Relaxed structures from a DFT study of WCl5 adsorbed on bare MgO(100)

They can include metastable forms and reference structures, such as a clean host or a free molecule. Learned potentials proposed many of the starting structures, and made any amorphous part.

A slab (5 Cl, 48 Mg, 48 O and 1 W atoms, net moment 1 μB), relaxed in r2SCAN+rVV10 with the first 32 atoms held:
102
Lattice="11.8655 0 0 0 11.8655 0 0 0 25" pbc="T T F"
O 1.464 1.476 5
O 4.431 1.476 5
O 7.397 1.476 5
O 10.364 1.476 5
Mg 2.948 2.96 5.04
Mg 5.915 2.96 5.04
Mg 8.881 2.96 5.04
Mg 11.847 2.96 5.04
O 1.464 4.442 5
O 4.431 4.442 5
O 7.397 4.442 5
O 10.364 4.442 5
Mg 2.948 5.926 5.04
Mg 5.915 5.926 5.04
Mg 8.881 5.926 5.04
Mg 11.847 5.926 5.04
O 1.464 7.408 5
O 4.431 7.408 5
O 7.397 7.408 5
O 10.364 7.408 5
Mg 2.948 8.892 5.04
Mg 5.915 8.892 5.04
Mg 8.881 8.892 5.04
Mg 11.847 8.892 5.04
O 1.464 10.375 5
O 4.431 10.375 5
O 7.397 10.375 5
O 10.364 10.375 5
Mg 2.948 11.859 5.04
Mg 5.915 11.859 5.04
Mg 8.881 11.859 5.04
Mg 11.847 11.859 5.04
Mg 1.465 1.476 7.013
Mg 4.424 1.476 7.147
Mg 7.397 1.476 7.114
Mg 10.371 1.476 7.148
O 5.911 2.959 7.115
O 8.884 2.959 7.115
Mg 1.465 4.435 7.148
Mg 7.397 4.446 7.118
Mg 4.439 4.451 7.119
Mg 10.356 4.451 7.119
O 2.948 5.923 7.115
O 5.919 5.93 7.108
O 8.876 5.93 7.108
O 11.847 5.923 7.115
Mg 1.465 7.409 7.114
Mg 4.434 7.409 7.118
Mg 7.397 7.409 7.109
Mg 10.361 7.409 7.118
O 2.948 8.895 7.115
O 5.919 8.887 7.107
O 8.876 8.888 7.107
O 11.847 8.895 7.115
Mg 1.465 10.383 7.147
Mg 4.439 10.367 7.119
Mg 7.397 10.372 7.118
Mg 10.356 10.367 7.119
O 5.911 11.858 7.115
O 8.884 11.858 7.115
O 0.01 0.022 7.171
O 2.919 0.022 7.171
O 0.01 2.93 7.171
O 2.919 2.93 7.171
O 4.415 1.476 9.213
O 7.398 1.476 9.229
O 10.38 1.476 9.214
Mg 5.932 2.964 9.205
Mg 8.863 2.964 9.205
O 1.465 4.427 9.214
O 7.397 4.443 9.228
O 4.471 4.482 9.199
O 10.325 4.482 9.199
Mg 2.953 5.943 9.205
Mg 5.923 5.934 9.197
Mg 8.872 5.934 9.197
Mg 11.843 5.943 9.205
O 1.465 7.409 9.229
O 4.431 7.409 9.228
O 7.397 7.409 9.227
O 10.364 7.409 9.228
Mg 2.953 8.874 9.205
Mg 5.923 8.883 9.197
Mg 8.872 8.883 9.197
Mg 11.843 8.874 9.205
O 4.471 10.336 9.199
O 10.325 10.336 9.199
O 1.465 10.391 9.214
O 7.397 10.375 9.228
Mg 5.932 11.854 9.205
Mg 8.863 11.854 9.205
Mg 3.064 3.075 9.323
Mg 11.731 3.075 9.323
Mg 3.064 11.742 9.322
Mg 11.731 11.742 9.323
O 1.465 1.476 9.992
W 1.465 1.476 11.857
Cl 3.148 3.161 11.892
Cl 11.646 3.16 11.893
Cl 3.15 11.658 11.892
Cl 11.647 11.657 11.893
Cl 1.466 1.477 14.154

The free adsorbate (5 Cl and 1 W atoms, net moment 1 μB), relaxed in r2SCAN+rVV10:
6
pbc="F F F"
W 0 0 0.068
Cl -1.546 -1.547 -0.58
Cl -1.547 1.546 -0.58
Cl 1.546 1.547 -0.581
Cl 0.001 0 2.254
Cl 1.547 -1.546 -0.581
